Relaxed structures from a DFT study of interstitial N at the coincidence interface of Al3Sc(111) with Ti(0001)

They can include metastable forms and reference structures, such as a clean host or a free molecule. Learned potentials proposed many of the starting structures, and made any amorphous part.

A periodic cell (Al54NSc18Ti48), relaxed in r2SCAN with the first 24 atoms held:
121
Lattice="8.6688 5.0049 0 -8.6688 5.0049 0 -2.8896 1.6683 23.6332" pbc="T T T"
Ti -2.883 1.686 19.965
Ti -1.45 4.169 19.965
Ti -8.686 6.691 19.965
Ti -5.773 6.691 19.965
Ti -2.906 6.691 19.965
Ti 0.006 6.691 19.965
Ti 2.873 6.691 19.965
Ti -4.34 9.174 19.965
Ti 1.44 9.174 19.965
Ti -4.34 4.182 20.167
Ti 1.44 4.182 20.167
Ti -1.45 9.187 20.167
Al -2.848 3.321 22.355
Al -0.052 3.321 22.355
Al -10.119 5.904 22.355
Al -4.34 5.904 22.355
Al 1.44 5.904 22.355
Al -5.738 8.326 22.355
Al -2.941 8.326 22.355
Al 0.041 8.326 22.355
Al 2.838 8.326 22.355
Sc -7.229 5.851 22.47
Sc -1.45 5.851 22.47
Sc 4.329 5.851 22.47
Sc -1.452 2.512 1.144
Al 1.438 2.49 1.116
Al -8.66 5.024 1.119
Al -5.805 5.025 1.117
Al -2.88 5.024 1.118
Al -0.024 5.025 1.116
Al 2.899 5.024 1.119
Al 5.754 5.025 1.116
Sc -4.342 7.516 1.143
Al -1.452 7.495 1.116
Sc 1.438 7.516 1.145
Al 4.327 7.495 1.116
Al -1.454 0.846 3.506
Al -5.79 3.344 3.507
Al -2.895 3.344 3.509
Al -0.011 3.344 3.506
Al 2.886 3.343 3.506
Sc -7.234 5.847 3.483
Sc -1.452 5.847 3.481
Sc 4.325 5.849 3.481
Al -4.342 5.853 3.506
Al 1.437 5.85 3.508
Al -2.902 8.348 3.504
Al -0.006 8.348 3.507
Al 4.327 4.176 5.849
Al -2.9 6.684 5.85
Al -2.899 1.677 5.861
Al -0.019 1.679 5.859
Sc -4.346 4.183 5.884
Al -1.455 4.176 5.861
Sc 1.439 4.175 5.884
Al -5.787 6.682 5.853
Al -0.009 6.68 5.861
Al 2.878 6.682 5.861
Sc -1.458 9.182 5.881
Al 1.434 9.175 5.859
Al -4.349 2.532 8.245
Sc -1.457 2.51 8.23
Al -5.771 5.002 8.249
Al -2.901 5.008 8.225
Al 0.005 4.999 8.245
Al 2.876 5.013 8.225
Al 5.782 5.004 8.248
Sc -4.339 7.518 8.204
Al -1.455 7.532 8.248
Sc 1.433 7.513 8.23
Al -0.039 10 8.233
Al 1.436 2.533 8.25
Sc -7.26 5.832 10.503
Sc -1.465 5.838 10.533
Sc 4.312 5.841 10.533
Al -5.742 3.355 10.642
Al 0.025 3.378 10.642
Al 2.87 3.343 10.651
Al -2.959 3.371 10.66
Al -4.349 5.836 10.65
Al 1.429 5.781 10.661
Al 7.198 5.782 10.651
Al -2.863 8.37 10.669
Al -0.074 8.368 10.653
N -5.751 6.7 11.763
Ti -1.434 2.512 12.824
Ti 1.448 7.53 12.827
Ti -4.286 7.545 12.947
Ti -4.346 2.562 13.031
Ti -5.749 5.045 13.044
Ti 0.034 4.983 13.034
Ti -7.183 7.535 13.042
Ti -2.83 4.999 13.072
Ti 2.904 5.076 13.073
Ti -1.437 7.533 13.051
Ti -2.874 10.021 13.051
Ti -0.066 9.983 13.056
Ti -2.859 1.707 15.248
Ti -8.694 6.705 15.248
Ti 0.036 6.702 15.249
Ti 1.447 9.157 15.249
Ti -1.421 4.151 15.279
Ti -2.89 6.689 15.297
Ti 2.873 6.724 15.277
Ti -4.332 9.187 15.298
Ti -4.324 4.201 15.377
Ti 1.462 4.187 15.378
Ti -5.775 6.691 15.367
Ti -1.454 9.185 15.388
Ti -1.447 2.506 17.632
Ti 1.437 7.521 17.633
Ti -4.33 2.542 17.745
Ti 0.025 5.009 17.745
Ti -4.329 7.523 17.653
Ti -1.443 7.546 17.747
Ti -2.866 10.012 17.748
Ti -0.015 10.013 17.74
Ti -5.756 4.988 17.752
Ti -2.922 5.002 17.753
Ti 2.86 4.997 17.753
Ti -7.238 7.556 17.753

A periodic cell (Al54NSc18Ti48), relaxed in r2SCAN with the first 24 atoms held:
121
Lattice="8.6688 5.0049 0 -8.6688 5.0049 0 -2.8896 1.6683 23.6332" pbc="T T T"
Ti -2.883 1.686 19.965
Ti -1.45 4.169 19.965
Ti -8.686 6.691 19.965
Ti -5.773 6.691 19.965
Ti -2.906 6.691 19.965
Ti 0.006 6.691 19.965
Ti 2.873 6.691 19.965
Ti -4.34 9.174 19.965
Ti 1.44 9.174 19.965
Ti -4.34 4.182 20.167
Ti 1.44 4.182 20.167
Ti -1.45 9.187 20.167
Al -2.848 3.321 22.355
Al -0.052 3.321 22.355
Al -10.119 5.904 22.355
Al -4.34 5.904 22.355
Al 1.44 5.904 22.355
Al -5.738 8.326 22.355
Al -2.941 8.326 22.355
Al 0.041 8.326 22.355
Al 2.838 8.326 22.355
Sc -7.229 5.851 22.47
Sc -1.45 5.851 22.47
Sc 4.329 5.851 22.47
Sc -1.45 2.513 1.137
Al 1.44 2.492 1.11
Al -8.657 5.026 1.111
Al -5.802 5.027 1.11
Al -2.877 5.026 1.113
Al -0.023 5.027 1.111
Al 2.902 5.026 1.113
Al 5.756 5.026 1.112
Sc -4.339 7.518 1.137
Al -1.45 7.496 1.111
Sc 1.44 7.518 1.137
Al 4.33 7.496 1.111
Al -1.449 0.849 3.492
Al -5.786 3.347 3.492
Al -2.888 3.345 3.493
Al -0.006 3.346 3.492
Al 2.888 3.346 3.492
Sc -7.228 5.85 3.466
Al -4.339 5.854 3.492
Sc -1.449 5.85 3.475
Al 1.44 5.857 3.493
Sc 4.33 5.85 3.475
Al -2.899 8.35 3.494
Al -0.001 8.351 3.492
Al -2.887 1.68 5.847
Al -0.005 1.682 5.838
Al -7.227 4.179 5.838
Al -1.446 4.177 5.847
Al 4.329 4.177 5.848
Al -5.781 6.686 5.838
Al -2.9 6.686 5.848
Al 0 6.69 5.847
Al 2.883 6.69 5.847
Sc -4.33 4.178 5.854
Sc 1.441 4.192 5.855
Sc -1.456 9.183 5.855
Al -4.335 2.534 8.228
Sc -1.444 2.514 8.211
Al 1.442 2.561 8.18
Al -5.744 4.994 8.18
Al -2.907 5.006 8.227
Al 0.014 5.01 8.229
Al 2.871 5.01 8.227
Al 5.792 5.006 8.228
Sc -4.34 7.518 8.211
Al -1.45 7.54 8.228
Sc 1.442 7.523 8.21
Al -0.04 10.001 8.179
Sc -7.225 5.852 10.376
Sc -1.447 5.852 10.511
Sc 4.333 5.852 10.511
Al -5.73 3.356 10.639
Al -2.943 3.378 10.642
Al 0.029 3.389 10.64
Al 2.856 3.389 10.64
Al -4.317 5.804 10.639
Al 1.442 5.792 10.641
Al 7.202 5.804 10.639
Al -2.841 8.383 10.641
Al -0.054 8.361 10.64
N -7.226 5.85 12.328
Ti -1.517 2.553 12.892
Ti 1.441 7.439 12.89
Ti -4.269 7.557 12.89
Ti -2.878 5.022 13.031
Ti -0.016 5.026 13.032
Ti 2.899 5.026 13.03
Ti -1.45 7.504 13.03
Ti 4.334 7.503 13.03
Ti -2.906 10.026 13.03
Ti -5.739 4.99 13.079
Ti -7.227 7.568 13.077
Ti -0.045 9.996 13.077
Ti -2.876 1.679 15.287
Ti -1.437 4.167 15.286
Ti -8.714 6.709 15.326
Ti -5.742 6.71 15.327
Ti -2.912 6.684 15.285
Ti 0.004 6.702 15.287
Ti 2.877 6.703 15.285
Ti 1.441 9.139 15.326
Ti -4.347 9.172 15.285
Ti -4.303 4.164 15.393
Ti 1.442 4.222 15.393
Ti -1.481 9.17 15.394
Ti -1.457 2.515 17.651
Ti -5.758 4.999 17.741
Ti 2.861 4.999 17.75
Ti -7.23 7.547 17.741
Ti -4.333 7.521 17.651
Ti 1.439 7.508 17.651
Ti -0.031 10.005 17.74
Ti -4.342 2.541 17.752
Ti -2.919 5.001 17.75
Ti 0.019 4.999 17.752
Ti -1.45 7.545 17.751
Ti -2.871 10.006 17.752

A periodic cell (Al54NSc18Ti48), relaxed in r2SCAN with the first 24 atoms held:
121
Lattice="8.6688 5.0049 0 -8.6688 5.0049 0 -2.8896 1.6683 23.6332" pbc="T T T"
Ti -2.883 1.686 19.965
Ti -1.45 4.169 19.965
Ti -8.686 6.691 19.965
Ti -5.773 6.691 19.965
Ti -2.906 6.691 19.965
Ti 0.006 6.691 19.965
Ti 2.873 6.691 19.965
Ti -4.34 9.174 19.965
Ti 1.44 9.174 19.965
Ti -4.34 4.182 20.167
Ti 1.44 4.182 20.167
Ti -1.45 9.187 20.167
Al -2.848 3.321 22.355
Al -0.052 3.321 22.355
Al -10.119 5.904 22.355
Al -4.34 5.904 22.355
Al 1.44 5.904 22.355
Al -5.738 8.326 22.355
Al -2.941 8.326 22.355
Al 0.041 8.326 22.355
Al 2.838 8.326 22.355
Sc -7.229 5.851 22.47
Sc -1.45 5.851 22.47
Sc 4.329 5.851 22.47
Sc -1.449 2.516 1.143
Al 1.44 2.495 1.117
Al -8.656 5.029 1.117
Al -5.801 5.029 1.117
Al -2.877 5.029 1.117
Al -0.023 5.03 1.117
Al 2.901 5.029 1.117
Al 5.757 5.03 1.116
Sc -4.339 7.521 1.145
Al -1.449 7.5 1.118
Sc 1.44 7.521 1.145
Al 4.33 7.5 1.117
Al -1.449 0.855 3.503
Al -5.785 3.351 3.509
Al -2.89 3.35 3.506
Al -0.008 3.351 3.506
Al 2.888 3.351 3.509
Sc -7.227 5.855 3.481
Al -4.338 5.859 3.506
Sc -1.449 5.857 3.483
Al 1.44 5.858 3.506
Sc 4.329 5.855 3.481
Al -2.896 8.357 3.507
Al -0.001 8.357 3.507
Al -2.89 1.687 5.85
Al -0.006 1.687 5.849
Al -7.226 4.189 5.861
Sc -4.332 4.19 5.883
Al -1.448 4.188 5.853
Sc 1.437 4.19 5.884
Al 4.331 4.189 5.861
Al -5.78 6.694 5.861
Al -2.9 6.699 5.859
Al 0.004 6.699 5.859
Al 2.885 6.694 5.861
Sc -1.447 9.2 5.88
Al -4.338 2.529 8.226
Sc -1.447 2.518 8.203
Al 1.444 2.53 8.226
Al -8.684 5.019 8.247
Al -5.762 5.018 8.245
Al -2.908 5.015 8.249
Al 0.015 5.014 8.25
Al 2.869 5.018 8.244
Al 5.791 5.018 8.247
Sc -4.339 7.531 8.23
Sc 1.445 7.531 8.23
Al -1.447 7.564 8.234
Sc -7.223 5.874 10.532
Sc -1.446 5.888 10.503
Sc 4.332 5.874 10.532
Al -4.348 5.813 10.64
Al 1.454 5.812 10.641
Al -5.726 3.394 10.66
Al -2.898 3.365 10.651
Al 0.003 3.364 10.652
Al 2.832 3.394 10.661
Al 7.223 5.819 10.666
Al -2.841 8.408 10.651
Al -0.052 8.409 10.651
N -1.448 4.145 11.761
Ti -4.329 7.507 12.824
Ti 1.434 7.506 12.824
Ti -1.448 2.455 12.95
Ti -5.734 5.001 13.032
Ti -2.883 4.974 13.041
Ti -0.01 4.972 13.042
Ti 2.84 5.002 13.033
Ti -2.884 10.005 13.05
Ti -0.01 10.007 13.049
Ti -7.182 7.474 13.074
Ti 4.286 7.473 13.073
Ti -1.447 7.593 13.056
Ti -2.921 6.696 15.248
Ti 0.024 6.695 15.249
Ti -4.342 9.143 15.247
Ti 1.447 9.144 15.248
Ti -2.893 1.675 15.3
Ti -8.674 6.68 15.299
Ti -5.743 6.678 15.28
Ti 2.845 6.679 15.279
Ti -4.328 4.163 15.377
Ti -1.447 4.173 15.368
Ti 1.433 4.164 15.379
Ti -1.447 9.196 15.389
Ti -4.333 7.518 17.632
Ti 1.433 7.518 17.632
Ti -1.45 2.5 17.652
Ti -5.765 4.992 17.745
Ti 2.867 4.993 17.743
Ti -1.45 7.531 17.74
Ti -2.874 9.999 17.748
Ti -0.024 10 17.747
Ti -4.337 2.546 17.754
Ti -2.931 5.005 17.751
Ti 0.033 5.004 17.752
Ti -7.232 7.55 17.753

A periodic cell (Al54NSc18Ti48), relaxed in r2SCAN with the first 24 atoms held:
121
Lattice="8.6688 5.0049 0 -8.6688 5.0049 0 -2.8896 1.6683 23.6332" pbc="T T T"
Ti -2.883 1.686 19.965
Ti -1.45 4.169 19.965
Ti -8.686 6.691 19.965
Ti -5.773 6.691 19.965
Ti -2.906 6.691 19.965
Ti 0.006 6.691 19.965
Ti 2.873 6.691 19.965
Ti -4.34 9.174 19.965
Ti 1.44 9.174 19.965
Ti -4.34 4.182 20.167
Ti 1.44 4.182 20.167
Ti -1.45 9.187 20.167
Al -2.848 3.321 22.355
Al -0.052 3.321 22.355
Al -10.119 5.904 22.355
Al -4.34 5.904 22.355
Al 1.44 5.904 22.355
Al -5.738 8.326 22.355
Al -2.941 8.326 22.355
Al 0.041 8.326 22.355
Al 2.838 8.326 22.355
Sc -7.229 5.851 22.47
Sc -1.45 5.851 22.47
Sc 4.329 5.851 22.47
Sc -1.449 2.514 1.148
Al 1.44 2.493 1.121
Al -8.656 5.026 1.12
Al -5.802 5.027 1.12
Al -2.878 5.026 1.121
Al -0.021 5.026 1.121
Al 2.9 5.025 1.122
Al 5.757 5.027 1.12
Sc -4.34 7.519 1.148
Al -1.45 7.496 1.119
Sc 1.44 7.517 1.148
Al 4.33 7.496 1.119
Al -1.449 0.851 3.512
Al -5.786 3.347 3.513
Al -2.89 3.346 3.512
Al -0.007 3.347 3.518
Al 2.889 3.347 3.518
Sc -7.228 5.851 3.486
Al -4.338 5.855 3.512
Sc -1.449 5.85 3.486
Al 1.44 5.854 3.517
Sc 4.33 5.851 3.486
Al -2.897 8.352 3.513
Al -0.001 8.351 3.512
Al -2.888 1.683 5.862
Al -0.007 1.681 5.869
Al -7.227 4.178 5.864
Sc -4.337 4.184 5.89
Al -1.449 4.18 5.868
Sc 1.442 4.183 5.904
Al 4.332 4.179 5.868
Al -5.779 6.686 5.869
Al -2.897 6.688 5.863
Al -0.001 6.688 5.869
Al 2.884 6.689 5.869
Sc -1.447 9.189 5.891
Sc -1.439 2.519 8.239
Sc -4.344 7.524 8.24
Sc 1.443 7.512 8.239
Al -4.337 2.54 8.252
Al 1.442 2.528 8.269
Al -5.762 5.005 8.251
Al -2.911 5.006 8.251
Al 0.007 5.011 8.268
Al 2.878 5.012 8.267
Al 5.798 5.005 8.252
Al -1.448 7.545 8.251
Al -0.021 10.011 8.25
Sc -7.226 5.797 10.522
Sc -1.495 5.879 10.522
Sc 4.381 5.879 10.522
Al -0.002 3.349 10.685
Al 2.886 3.349 10.685
Al -5.725 3.376 10.651
Al -2.944 3.386 10.651
Al -4.341 5.788 10.651
Al 1.442 5.849 10.684
Al 7.227 5.788 10.651
Al -2.839 8.39 10.652
Al -0.059 8.382 10.652
N 1.443 4.181 11.739
Ti -1.514 2.475 12.877
Ti -4.271 7.48 12.877
Ti 1.442 7.594 12.878
Ti -4.352 2.52 13.04
Ti -8.685 5.028 13.038
Ti -5.768 5.028 13.04
Ti -2.889 5 13.038
Ti 0.017 5.005 13.04
Ti 2.866 5.005 13.039
Ti -7.227 7.542 13.039
Ti -1.43 7.526 13.039
Ti -2.895 10.005 13.04
Ti -2.891 1.682 15.282
Ti -7.226 4.18 15.281
Ti -1.447 4.156 15.272
Ti -8.695 6.701 15.272
Ti -5.76 6.701 15.273
Ti -2.895 6.687 15.279
Ti 0.02 6.698 15.273
Ti 2.863 6.699 15.272
Ti -4.338 9.16 15.272
Ti -4.337 4.184 15.357
Ti 1.441 4.184 15.426
Ti -1.447 9.189 15.357
Ti -1.446 2.514 17.638
Ti -4.343 7.519 17.638
Ti 1.44 7.513 17.638
Ti -4.344 2.544 17.743
Ti -5.755 5.003 17.743
Ti -2.918 4.996 17.742
Ti 0.015 5.003 17.747
Ti 2.866 5.004 17.747
Ti -7.229 7.541 17.748
Ti -1.445 7.549 17.742
Ti -2.869 10 17.743
Ti -0.033 10.008 17.742

A periodic cell (Al54NSc18Ti48), relaxed in r2SCAN with the first 24 atoms held:
121
Lattice="8.6688 5.0049 0 -8.6688 5.0049 0 -2.8896 1.6683 23.6332" pbc="T T T"
Ti -2.883 1.686 19.965
Ti -1.45 4.169 19.965
Ti -8.686 6.691 19.965
Ti -5.773 6.691 19.965
Ti -2.906 6.691 19.965
Ti 0.006 6.691 19.965
Ti 2.873 6.691 19.965
Ti -4.34 9.174 19.965
Ti 1.44 9.174 19.965
Ti -4.34 4.182 20.167
Ti 1.44 4.182 20.167
Ti -1.45 9.187 20.167
Al -2.848 3.321 22.355
Al -0.052 3.321 22.355
Al -10.119 5.904 22.355
Al -4.34 5.904 22.355
Al 1.44 5.904 22.355
Al -5.738 8.326 22.355
Al -2.941 8.326 22.355
Al 0.041 8.326 22.355
Al 2.838 8.326 22.355
Sc -7.229 5.851 22.47
Sc -1.45 5.851 22.47
Sc 4.329 5.851 22.47
Sc -1.45 2.511 1.145
Al 1.442 2.489 1.116
Al -8.656 5.023 1.118
Al -5.8 5.022 1.119
Al -2.879 5.023 1.117
Al -0.021 5.023 1.116
Al 2.9 5.022 1.12
Al 5.757 5.024 1.117
Sc -4.338 7.515 1.145
Al -1.449 7.496 1.115
Sc 1.439 7.515 1.145
Al 4.328 7.494 1.116
Al -1.449 0.844 3.503
Al -2.895 3.339 3.506
Al -0.002 3.34 3.506
Al 2.89 3.339 3.511
Sc -7.219 5.843 3.48
Al -4.335 5.849 3.514
Sc -1.449 5.849 3.478
Al 1.437 5.849 3.515
Sc 4.321 5.843 3.48
Al -2.897 8.349 3.509
Al -0.001 8.349 3.509
Al 2.881 8.345 3.511
Al 0.013 1.66 5.833
Al -1.448 4.168 5.819
Al 5.76 6.665 5.833
Sc -4.333 4.169 5.901
Sc 1.437 4.17 5.901
Al 4.331 4.165 5.867
Al -5.766 6.675 5.871
Al -2.872 6.677 5.872
Al -0.025 6.677 5.871
Al 2.87 6.675 5.871
Sc -1.448 9.191 5.885
Al 1.442 9.171 5.867
Sc -1.449 2.448 8.163
Sc -4.326 7.51 8.245
Sc 1.431 7.509 8.246
Al -1.448 7.579 8.246
Al -4.364 2.527 8.252
Al 1.468 2.527 8.252
Al -5.772 4.995 8.279
Al -2.929 5.001 8.26
Al 0.034 5.001 8.261
Al 2.876 4.996 8.278
Al 5.778 4.987 8.255
Al -0.005 9.992 8.256
N -1.447 4.226 9.308
Sc -7.241 5.89 10.546
Sc 4.346 5.891 10.546
Sc -1.447 5.936 10.56
Al -5.731 3.406 10.656
Al -2.864 3.422 10.655
Al -0.033 3.422 10.656
Al 2.835 3.406 10.656
Al -4.347 5.794 10.675
Al 1.451 5.793 10.675
Al 7.221 5.821 10.675
Al -2.861 8.428 10.673
Al -0.035 8.427 10.673
Ti -4.351 7.521 12.845
Ti 1.453 7.519 12.844
Ti -1.449 2.499 12.878
Ti -2.9 5.006 13.024
Ti 0.003 5.006 13.023
Ti -4.331 2.54 13.069
Ti -5.778 5.014 13.07
Ti 2.881 5.015 13.07
Ti -7.235 7.545 13.07
Ti -1.448 7.559 13.08
Ti -2.888 10.006 13.064
Ti -0.008 10.008 13.064
Ti -2.879 1.689 15.289
Ti -1.448 4.162 15.268
Ti -8.689 6.695 15.289
Ti -5.763 6.707 15.277
Ti -2.925 6.696 15.267
Ti 0.027 6.695 15.268
Ti 2.865 6.708 15.276
Ti -4.334 9.15 15.276
Ti 1.438 9.15 15.276
Ti -4.33 4.188 15.381
Ti 1.433 4.188 15.381
Ti -1.448 9.198 15.394
Ti -1.45 2.513 17.635
Ti -4.338 7.515 17.639
Ti 1.438 7.515 17.639
Ti -5.759 5.001 17.748
Ti -2.918 5.001 17.744
Ti 0.019 5.001 17.744
Ti 2.86 5.001 17.747
Ti -1.45 7.547 17.749
Ti -4.341 2.546 17.753
Ti -7.229 7.551 17.753
Ti -2.871 10.006 17.751
Ti -0.028 10.007 17.75

A periodic cell (Al54NSc18Ti48), relaxed in r2SCAN with the first 24 atoms held:
121
Lattice="8.6688 5.0049 0 -8.6688 5.0049 0 -2.8896 1.6683 23.6332" pbc="T T T"
Ti -2.883 1.686 19.965
Ti -1.45 4.169 19.965
Ti -8.686 6.691 19.965
Ti -5.773 6.691 19.965
Ti -2.906 6.691 19.965
Ti 0.006 6.691 19.965
Ti 2.873 6.691 19.965
Ti -4.34 9.174 19.965
Ti 1.44 9.174 19.965
Ti -4.34 4.182 20.167
Ti 1.44 4.182 20.167
Ti -1.45 9.187 20.167
Al -2.848 3.321 22.355
Al -0.052 3.321 22.355
Al -10.119 5.904 22.355
Al -4.34 5.904 22.355
Al 1.44 5.904 22.355
Al -5.738 8.326 22.355
Al -2.941 8.326 22.355
Al 0.041 8.326 22.355
Al 2.838 8.326 22.355
Sc -7.229 5.851 22.47
Sc -1.45 5.851 22.47
Sc 4.329 5.851 22.47
Al 1.44 2.492 1.118
Al -8.657 5.026 1.12
Al -5.8 5.026 1.119
Al -2.877 5.026 1.12
Al -0.022 5.026 1.119
Al 2.901 5.025 1.119
Al 5.757 5.027 1.119
Sc -4.339 7.518 1.144
Al -1.449 7.498 1.118
Sc 1.44 7.518 1.144
Al 4.33 7.497 1.118
Sc -1.45 2.513 1.153
Al -1.449 0.852 3.517
Al -5.785 3.346 3.509
Al -2.888 3.344 3.517
Al -0.009 3.345 3.517
Al 2.888 3.345 3.509
Sc 4.329 5.85 3.484
Sc -7.228 5.85 3.484
Al -4.337 5.853 3.508
Sc -1.449 5.851 3.484
Al 1.439 5.853 3.508
Al -2.896 8.353 3.509
Al -0.001 8.353 3.508
Al -2.886 1.685 5.872
Al -0.01 1.685 5.872
Al -7.224 4.185 5.861
Sc -4.34 4.185 5.891
Al -1.448 4.175 5.872
Sc 1.445 4.184 5.891
Al 4.329 4.185 5.861
Al -5.784 6.683 5.862
Al -2.89 6.686 5.861
Al -0.006 6.685 5.86
Al 2.888 6.682 5.861
Sc -1.448 9.186 5.89
Sc -4.337 7.521 8.216
Sc 1.443 7.521 8.216
Al -4.356 2.525 8.256
Al 1.462 2.526 8.257
Al -5.759 5.004 8.254
Al -2.908 5.029 8.255
Al 0.016 5.028 8.257
Al 2.866 5.005 8.252
Al 5.775 4.997 8.255
Al -1.447 7.548 8.254
Al 0 10.002 8.255
Sc -1.447 2.516 8.356
N -1.447 2.516 10.508
Sc -1.447 5.888 10.55
Sc -7.193 5.833 10.55
Sc 4.3 5.833 10.55
Al -5.779 3.364 10.666
Al 2.885 3.365 10.665
Al -3.1 3.468 10.653
Al 0.206 3.469 10.653
Al -4.349 5.841 10.664
Al 1.455 5.841 10.665
Al -2.876 8.348 10.665
Al -0.017 8.348 10.665
Al -1.446 10.617 10.652
Ti -1.447 2.513 12.543
Ti -4.337 7.518 12.884
Ti 1.441 7.518 12.884
Ti -5.776 5.011 13.05
Ti 2.881 5.013 13.049
Ti -1.447 7.525 13.048
Ti -4.344 2.535 13.065
Ti -2.913 5.011 13.065
Ti 0.019 5.011 13.066
Ti -7.219 7.541 13.066
Ti -2.877 10.005 13.065
Ti -0.016 10.006 13.064
Ti -2.856 1.702 15.243
Ti -1.448 4.137 15.242
Ti -8.711 6.708 15.241
Ti -5.763 6.69 15.287
Ti -2.908 6.7 15.285
Ti 0.011 6.7 15.287
Ti 2.865 6.691 15.286
Ti -4.343 9.165 15.285
Ti 1.447 9.165 15.286
Ti -4.352 4.192 15.391
Ti 1.456 4.192 15.391
Ti -1.447 9.172 15.39
Ti -1.45 2.511 17.607
Ti -4.339 7.516 17.639
Ti 1.439 7.517 17.639
Ti -4.336 2.539 17.748
Ti -2.913 4.999 17.747
Ti 0.016 4.998 17.748
Ti -7.233 7.544 17.748
Ti -2.87 10.01 17.747
Ti -0.028 10.012 17.746
Ti -5.755 4.998 17.754
Ti 2.857 4.998 17.752
Ti -1.45 7.552 17.753

A slab (Al54NSc18Ti48, net moment 10.6 μB), relaxed in r2SCAN with the first 24 atoms held:
121
Lattice="8.6688 5.0049 0 -8.6688 5.0049 0 0 0 34.34" pbc="T T F"
Ti -2.883 1.686 13.433
Ti -0.016 1.686 13.433
Ti 2.897 1.686 13.433
Ti -1.449 4.169 13.433
Ti 4.33 4.169 13.433
Ti -2.906 6.691 13.433
Ti 0.007 6.691 13.433
Ti 2.873 6.691 13.433
Ti 1.44 9.174 13.433
Ti -4.339 4.182 13.634
Ti 1.44 4.182 13.634
Ti 7.22 4.182 13.634
Al -1.449 0.899 15.823
Al -2.848 3.321 15.823
Al -0.051 3.321 15.823
Al 2.932 3.321 15.823
Al 5.728 3.321 15.823
Al -4.339 5.904 15.823
Al 1.44 5.904 15.823
Al 0.042 8.326 15.823
Al 2.839 8.326 15.823
Sc 1.44 0.845 15.938
Sc -1.449 5.85 15.938
Sc 4.33 5.85 15.938
N 0.008 3.353 5.406
Ti -1.428 2.525 6.31
Ti 1.431 2.528 6.346
Ti 0.005 4.998 6.35
Ti 4.335 2.543 6.529
Ti 1.47 7.505 6.529
Ti -4.33 2.548 6.554
Ti -5.804 4.999 6.558
Ti -2.945 5.042 6.579
Ti 2.933 5.041 6.575
Ti 5.812 5.003 6.556
Ti -1.472 7.506 6.556
Ti -0.003 9.96 6.579
Ti -2.862 1.697 8.707
Ti -0.003 1.688 8.678
Ti 2.866 1.695 8.706
Ti -1.442 4.176 8.68
Ti 1.435 4.178 8.732
Ti 0 6.659 8.707
Ti -4.349 4.192 8.807
Ti 4.346 4.191 8.763
Ti -2.907 6.692 8.768
Ti 2.902 6.692 8.761
Ti -1.445 9.172 8.807
Ti 1.441 9.17 8.77
Ti -1.44 2.516 11.088
Ti 4.326 2.51 11.14
Ti 1.437 7.514 11.14
Ti -4.335 2.544 11.223
Ti 1.435 2.542 11.178
Ti -5.744 5 11.225
Ti -2.913 4.987 11.226
Ti 0.02 4.993 11.178
Ti 2.845 4.99 11.222
Ti 5.805 5 11.224
Ti 8.632 5.01 11.226
Ti -1.442 7.558 11.225
Al -2.878 1.691 18.222
Al -0.021 1.69 18.224
Al 2.902 1.691 18.222
Sc -4.34 4.183 18.25
Al -1.45 4.161 18.221
Sc 1.44 4.183 18.25
Al 4.329 4.161 18.221
Sc 7.219 4.183 18.25
Al -2.911 6.695 18.223
Al 0.012 6.696 18.222
Al 2.868 6.695 18.223
Al 1.439 9.166 18.22
Al -0.01 0.013 20.619
Al -4.341 2.522 20.618
Sc -1.452 2.518 20.589
Al 1.438 2.522 20.618
Sc 4.328 2.518 20.588
Al -5.783 5.019 20.619
Al -2.9 5.018 20.619
Al -0.004 5.019 20.619
Al 2.879 5.018 20.619
Al 5.775 5.019 20.619
Al -1.451 7.527 20.618
Sc 1.438 7.523 20.588
Al -1.453 0.852 22.98
Sc 1.436 0.854 22.981
Al -5.787 3.355 22.978
Al -2.897 3.355 22.979
Al -0.008 3.355 22.978
Al 2.882 3.355 22.979
Al 5.771 3.355 22.978
Al -4.343 5.857 22.98
Sc -1.454 5.859 22.981
Al 1.436 5.857 22.98
Sc 4.326 5.859 22.981
Al -0.007 8.36 22.979
Sc -4.346 4.193 25.322
Sc 1.434 4.193 25.322
Sc 7.213 4.193 25.322
Al 0.013 1.676 25.378
Al 2.854 1.675 25.378
Al -7.235 4.223 25.375
Al -1.455 4.223 25.375
Al 4.324 4.223 25.375
Al -2.876 6.681 25.378
Al -0.036 6.68 25.378
Al 2.903 6.681 25.378
Al 5.744 6.68 25.378
Sc -1.458 2.53 27.661
Sc 4.322 2.53 27.661
Sc 1.432 7.535 27.661
Al 0.015 0.043 27.835
Al 1.433 2.499 27.835
Al -5.819 5.047 27.829
Al -2.875 5.047 27.834
Al -0.04 5.047 27.829
Al 2.905 5.047 27.834
Al 5.739 5.047 27.829
Al -1.457 7.503 27.835
Al 4.322 7.503 27.835
